Relaxed structures from a DFT study of these cases:
- the reaction MoCl5 → MoCl4* + Cl* at a full inhibitor layer of aniline (bound by aniline → C6H6N* + ½ H2; 2.0 per nm²), less one molecule per cell, on bare Co(0001)
- MoCl5 adsorbed on a full inhibitor layer of aniline (bound by aniline → C6H6N* + ½ H2; 2.0 per nm²), less one molecule per cell, on bare Co(0001)
- MoCl5 adsorbed on a full inhibitor layer of aniline (bound by aniline → C6H6N* + ½ H2; 2.0 per nm²) on bare Co(0001)

They can include metastable forms and reference structures, such as a clean host or a free molecule. Learned potentials proposed many of the starting structures, and made any amorphous part.

A slab (C12Cl5Co112H12MoN2, net moment 201.7 μB), relaxed in r2SCAN+rVV10 with the first 56 atoms held:
144
Lattice="13.0347 0 0 -6.5174 11.2884 0 0 0 22.5" pbc="T T F"
Co 3.724 0.537 6
Co 10.242 0.537 6
Co -0.466 1.344 6
Co 6.052 1.344 6
Co 1.862 2.15 6
Co 8.38 2.15 6
Co 4.19 2.957 6
Co 10.707 2.957 6
Co 0 3.763 6
Co 6.517 3.763 6
Co 2.328 4.569 6
Co 8.845 4.569 6
Co -1.862 5.375 6
Co 4.655 5.375 6
Co 0.465 6.182 6
Co 6.983 6.182 6
Co -3.724 6.988 6
Co 2.793 6.988 6
Co -1.397 7.794 6
Co 5.121 7.794 6
Co 0.931 8.601 6
Co 7.448 8.601 6
Co -3.259 9.407 6
Co 3.259 9.407 6
Co -0.931 10.213 6
Co 5.586 10.213 6
Co -5.121 11.02 6
Co 1.397 11.02 6
Co 5.121 0.269 8.001
Co 11.638 0.269 8.001
Co 0.931 1.075 8.001
Co 7.448 1.075 8.001
Co 3.259 1.881 8.001
Co 9.776 1.881 8.001
Co -0.931 2.688 8.001
Co 5.586 2.688 8.001
Co 1.397 3.494 8.001
Co 7.914 3.494 8.001
Co 3.724 4.3 8.001
Co 10.242 4.3 8.001
Co -0.465 5.107 8.001
Co 6.052 5.107 8.001
Co 1.862 5.913 8.001
Co 8.38 5.913 8.001
Co -2.328 6.719 8.001
Co 4.19 6.719 8.001
Co 0 7.526 8.001
Co 6.517 7.526 8.001
Co -4.19 8.332 8.001
Co 2.328 8.332 8.001
Co -1.862 9.138 8.001
Co 4.655 9.138 8.001
Co 0.466 9.945 8.001
Co 6.983 9.945 8.001
Co -3.724 10.751 8.001
Co 2.793 10.751 8.001
Co 6.524 3.739 10.041
Co 0.009 3.781 10.029
Co 8.872 4.57 10.048
Co 4.658 5.363 10.037
Co 6.996 6.198 10.029
Co -3.71 7.002 10.041
Co 2.807 6.977 10.045
Co 0.91 8.615 10.021
Co -3.241 9.409 10.027
Co 3.26 9.427 10.043
Co 3.738 0.542 10.086
Co 10.239 0.561 10.098
Co 6.052 1.348 10.103
Co -0.45 1.357 10.062
Co 1.866 2.131 10.073
Co 8.412 2.141 10.086
Co 4.197 2.958 10.082
Co 10.691 2.977 10.09
Co 2.337 4.574 10.071
Co -1.86 5.38 10.059
Co 0.489 6.21 10.07
Co -1.381 7.805 10.067
Co 5.121 7.816 10.055
Co 7.442 8.615 10.061
Co -0.936 10.236 10.08
Co 5.601 10.211 10.07
Co -5.139 11.034 10.107
Co 1.411 11.034 10.058
Co 11.67 0.283 11.943
Co -0.928 2.715 11.944
Co 1.392 3.475 11.943
Co 7.915 3.567 11.931
Co -0.439 5.111 11.928
Co 6.062 5.099 11.9
Co 8.407 5.952 11.946
Co -4.218 8.341 11.937
Co 2.288 8.294 11.923
Co 0.487 9.967 11.947
Co -3.715 10.689 11.946
Co 7.442 1.091 12.035
Co 3.302 1.885 12.019
Co 3.725 4.298 12.015
Co -2.322 6.741 11.968
Co 4.252 6.718 11.96
Co 6.502 7.498 11.997
Co -1.843 9.165 12.018
Co 4.599 9.171 11.989
Co 2.795 10.737 12.048
Co 5.14 0.274 12.149
Co 0.914 1.098 12.135
Co 9.816 1.898 12.138
Co 5.622 2.713 12.088
Co 10.277 4.375 12.107
Co 1.883 5.905 12.076
Co 0.054 7.527 12.065
Co 6.962 9.895 12.1
N 4.03 1.007 13.714
N 6.658 2.012 13.706
C 2.808 0.364 13.929
C 7.868 2.697 13.907
C 7.84 4.128 13.925
Cl -1.456 7.649 13.895
C 9.083 4.86 14.012
C -3.696 10.226 13.976
Mo 2.915 7.62 14.071
C -4.936 9.505 14.068
C 0.368 0.35 14.226
C 1.573 1.085 14.159
C 9.115 2.009 14.164
C 10.314 2.75 14.243
C 10.317 4.183 14.188
H 6.913 4.613 14.222
Cl 2.538 5.078 14.181
Cl 5.28 6.964 14.197
C 6.877 10.203 14.188
H 4.219 1.801 14.32
H 9.039 5.915 14.279
H -2.776 9.753 14.296
Cl 3.557 9.993 14.322
H 6.467 1.273 14.378
H 8.129 8.459 14.364
H 9.076 0.991 14.53
H 1.622 2.107 14.519
H 12.505 0.833 14.589
H 11.207 2.264 14.613
H -1.856 4.727 14.557
H 6.004 9.682 14.551
Cl 1.343 7.887 15.731
